Relaxed surfaces of SbZnO3F (Cm)

Miller indices refer to the conventional cell with roughly a = 14.1 Å, b = 6.6 Å, c = 7.3 Å, beta = 92.5°. A slab's termination, or an adsorbate's site, needn't be the most stable one. Unless it was free, the lattice is the bulk crystal's, which may come from another functional.

A (010) slab (20 F, 60 O, 20 Sb and 20 Zn atoms), relaxed in r2SCAN+rVV10:
120
Lattice="7.2702 0 0 -0.6973 14.1162 0 0 0 26.8221" pbc="T T F"
F 3.169 7.153 6.951
O 0.698 1.341 7.102
O 1.779 4.142 7.093
O 4.725 9.98 7.072
O 5.794 12.785 7.104
Zn 2.686 5.587 7.97
Zn 4.059 8.455 8.05
O 4.495 4.67 8.179
F 5.826 7.485 8.159
O -0.059 10.471 8.235
Sb 7.231 0.019 8.31
Sb 1.315 2.797 8.299
Sb 5.249 11.295 8.289
O 1.104 13.218 8.314
O 5.439 0.963 8.393
O 3.183 1.974 8.359
F 0.793 6.577 8.383
F 2.192 9.513 8.388
O 3.347 12.118 8.416
O 6.733 3.555 8.458
Zn 6.297 5.546 8.518
Zn 3.635 0.03 8.593
Sb 4.91 2.866 8.642
Zn 0.204 8.473 8.587
Sb 1.579 11.389 8.702
F 3.352 7.102 9.511
O 5.953 12.695 9.618
O 0.717 1.333 9.653
O 4.782 9.933 9.705
O 1.953 4.065 9.762
O 6.161 5.684 10.531
O 0.369 8.452 10.544
F 3.592 0.054 10.579
O 4.923 2.872 10.57
O 1.557 11.244 10.582
Zn 3.297 7.083 11.502
Zn 0.588 1.364 11.641
F 6.078 0.5 11.712
Sb 1.872 4.285 11.663
O 3.715 5.047 11.743
O 1.393 6.181 11.689
O 5.143 8.011 11.737
O 2.812 9.092 11.704
Sb 4.631 9.952 11.67
O 4.125 11.8 11.724
Zn 5.935 12.652 11.658
F 2.467 2.328 11.787
O 0.084 3.425 11.761
Sb 6.883 7.07 11.789
O 6.501 10.656 11.823
F 0.52 13.526 11.773
Zn 4.333 1.383 11.939
Sb 5.542 4.269 11.853
Sb 0.996 9.834 11.893
Zn 2.398 12.676 11.959
O 4.973 2.878 13.123
O 6.207 5.709 13.062
O 0.365 8.382 13.1
F 3.6 0.046 13.191
O 1.602 11.197 13.183
O 1.951 4.139 13.639
F 3.251 7.105 13.631
O 0.713 1.324 13.722
O 4.624 9.936 13.699
O 5.859 12.767 13.76
Sb 1.345 2.776 14.929
Zn 2.747 5.618 14.863
Zn 3.984 8.441 14.883
Sb 7.232 0.012 15.033
O 6.849 3.598 14.999
F 0.869 6.468 15.049
F 2.118 9.386 15.036
Sb 5.194 11.327 14.969
O 5.492 0.953 15.085
O 3.16 2.034 15.118
O 4.473 4.742 15.098
F 5.73 7.558 15.11
O -0.265 10.483 15.061
O 3.366 12.105 15.079
O 1.044 13.239 15.133
Sb 4.979 2.894 15.152
Zn 6.283 5.594 15.164
Zn 0.24 8.422 15.181
Sb 1.524 11.343 15.159
Zn 3.645 0.025 15.321
O 1.906 4.186 16.24
F 3.243 7.112 16.243
O 0.718 1.394 16.278
O 4.574 9.93 16.252
O 5.812 12.743 16.291
O 5.13 2.875 17.117
O 1.604 11.123 17.06
O 6.302 5.637 17.204
O 0.368 8.391 17.169
F 3.701 0.043 17.311
Sb 1.928 4.331 18.12
Zn 0.552 1.415 18.236
Zn 3.286 7.088 18.229
Sb 4.561 9.925 18.18
Zn 5.948 12.604 18.304
F 2.541 2.455 18.434
O 3.696 5.06 18.406
O 5.091 8.021 18.429
O 6.384 10.613 18.364
F 0.445 13.635 18.44
Sb 5.598 4.237 18.533
O 1.452 6.16 18.508
Sb 6.882 7.077 18.512
O 2.835 9.033 18.463
Sb 0.966 9.855 18.523
O 0.29 3.413 18.587
O 4.146 11.728 18.644
F 6.175 0.427 18.663
Zn 4.408 1.397 18.773
Zn 2.338 12.645 18.852
O 5.073 2.922 19.75
O 6.143 5.727 19.718
O 0.349 8.399 19.72
O 1.43 11.2 19.729
F 3.517 0.094 19.871

A (010) slab (30 F, 90 O, 30 Sb and 30 Zn atoms), relaxed in r2SCAN+rVV10 with the first 60 atoms held:
180
Lattice="7.2702 0 0 -0.6973 14.1162 0 0 0 33.4106" pbc="T T F"
O 1.927 4.147 13.729
O 0.724 1.358 13.784
F 3.257 7.109 13.783
O 4.653 9.92 13.771
O 5.852 12.748 13.806
Zn 3.644 0.023 15.058
Sb 7.238 0.018 15.058
O 5.488 0.955 15.058
O 3.16 2.027 15.058
Sb 1.342 2.795 15.058
Sb 4.96 2.883 15.058
O 6.826 3.589 15.058
O 4.464 4.725 15.058
Zn 2.722 5.599 15.058
Zn 6.272 5.587 15.058
F 0.861 6.474 15.058
F 5.758 7.555 15.058
Zn 0.253 8.433 15.058
Zn 4.014 8.456 15.058
F 2.141 9.429 15.058
O -0.23 10.483 15.058
Sb 5.207 11.312 15.058
Sb 1.53 11.358 15.058
O 3.366 12.09 15.058
O 1.056 13.241 15.058
O 0.724 1.358 16.332
F 3.257 7.109 16.334
O 4.653 9.92 16.345
O 5.852 12.748 16.31
O 1.927 4.147 16.388
O 1.579 11.205 17.023
F 3.606 0.051 17.077
O 5.001 2.862 17.065
O 6.201 5.69 17.1
O 0.375 8.417 17.078
F 6.107 0.497 18.352
Zn 0.601 1.375 18.352
Zn 4.362 1.398 18.352
F 2.49 2.371 18.352
O 0.119 3.424 18.352
Sb 1.878 4.3 18.352
Sb 5.556 4.254 18.352
O 3.715 5.032 18.352
O 1.405 6.183 18.352
Zn 3.295 7.082 18.352
Sb 6.889 7.076 18.352
O 5.14 8.013 18.352
O 2.812 9.085 18.352
Sb 0.993 9.853 18.352
Sb 4.611 9.941 18.352
O 6.477 10.648 18.352
O 4.116 11.783 18.352
Zn 5.923 12.646 18.352
Zn 2.373 12.657 18.352
F 0.512 13.532 18.352
F 3.606 0.051 19.628
O 5.001 2.862 19.64
O 6.201 5.69 19.605
O 0.375 8.417 19.627
O 1.579 11.205 19.682
F 3.188 7.168 7.017
O 0.721 1.352 7.142
O 4.747 9.961 7.119
O 5.811 12.781 7.134
O 1.792 4.158 7.16
Zn 2.716 5.598 8.031
O 4.528 4.669 8.141
F 5.849 7.471 8.149
Zn 4.086 8.45 8.142
O -0.04 10.463 8.219
Sb 7.255 0.016 8.336
O 3.207 1.972 8.343
Sb 5.271 11.288 8.323
O 1.125 13.211 8.289
O 5.462 0.963 8.386
Sb 1.34 2.798 8.356
F 0.817 6.576 8.391
F 2.208 9.502 8.365
O 3.369 12.114 8.4
Zn 3.658 0.025 8.527
O 6.757 3.551 8.491
Zn 6.331 5.537 8.492
Zn 0.223 8.468 8.548
Sb 4.93 2.867 8.609
Sb 1.601 11.38 8.658
F 3.383 7.08 9.589
O 5.982 12.688 9.646
O 0.743 1.319 9.693
O 4.796 9.929 9.75
O 1.996 4.038 9.833
F 3.606 0.039 10.512
O 4.921 2.888 10.536
O 6.172 5.684 10.506
O 0.381 8.441 10.511
O 1.575 11.228 10.539
Zn 3.316 7.071 11.625
F 6.101 0.491 11.715
Zn 0.611 1.362 11.706
Sb 1.89 4.275 11.745
O 1.411 6.173 11.71
O 2.833 9.078 11.721
Sb 4.653 9.939 11.731
O 4.145 11.786 11.745
Zn 5.951 12.641 11.709
Zn 4.357 1.389 11.826
O 0.096 3.421 11.766
Sb 5.56 4.268 11.82
O 3.733 5.042 11.8
Sb 6.905 7.06 11.761
O 5.167 7.999 11.774
Sb 1.017 9.82 11.843
O 6.525 10.643 11.834
F 0.537 13.519 11.794
F 2.487 2.32 11.851
Zn 2.411 12.655 11.859
O 6.234 5.696 13.028
F 3.623 0.042 13.064
O 5.006 2.853 13.065
O 0.404 8.375 13.057
O 1.626 11.189 13.115
O 1.975 4.131 20.295
F 3.274 7.1 20.347
O 4.657 9.911 20.345
O 0.752 1.317 20.353
O 5.886 12.754 20.382
Sb 7.253 0.002 21.649
O 5.515 0.941 21.637
Sb 1.366 2.762 21.568
O 6.874 3.585 21.576
Zn 2.76 5.597 21.552
F 0.886 6.461 21.617
Zn 4.008 8.448 21.585
F 2.138 9.378 21.56
O -0.253 10.479 21.645
Sb 5.212 11.326 21.59
O 3.384 12.1 21.611
O 3.182 2.02 21.689
Sb 5.002 2.881 21.679
O 4.493 4.728 21.666
Zn 6.299 5.583 21.701
F 5.752 7.549 21.696
Zn 0.262 8.42 21.705
Sb 1.541 11.333 21.666
O 1.063 13.231 21.7
Zn 3.665 0.013 21.786
O 0.73 1.383 22.9
O 1.924 4.17 22.872
F 3.257 7.097 22.899
O 4.572 9.946 22.875
O 5.823 12.742 22.904
O 1.647 11.096 23.578
O 5.145 2.871 23.661
O 0.394 8.377 23.717
F 3.732 0.022 23.821
O 6.33 5.63 23.764
Sb 1.95 4.322 24.753
Sb 4.582 9.925 24.802
Zn 0.572 1.41 24.862
Zn 3.309 7.083 24.883
O 6.408 10.609 24.919
Zn 5.983 12.596 24.918
F 2.556 2.444 25.045
O 3.717 5.056 25.011
O 5.113 8.021 25.025
F 0.468 13.635 25.019
Sb 5.62 4.23 25.088
O 1.474 6.153 25.121
Sb 6.906 7.074 25.074
O 2.858 9.03 25.067
Sb 0.991 9.856 25.054
O 0.309 3.405 25.192
F 6.198 0.413 25.262
Zn 4.435 1.391 25.269
O 4.18 11.728 25.27
Zn 2.367 12.656 25.38
O 5.096 2.903 26.292
O 6.159 5.723 26.277
O 0.373 8.41 26.269
O 1.443 11.216 26.251
F 3.536 0.11 26.394
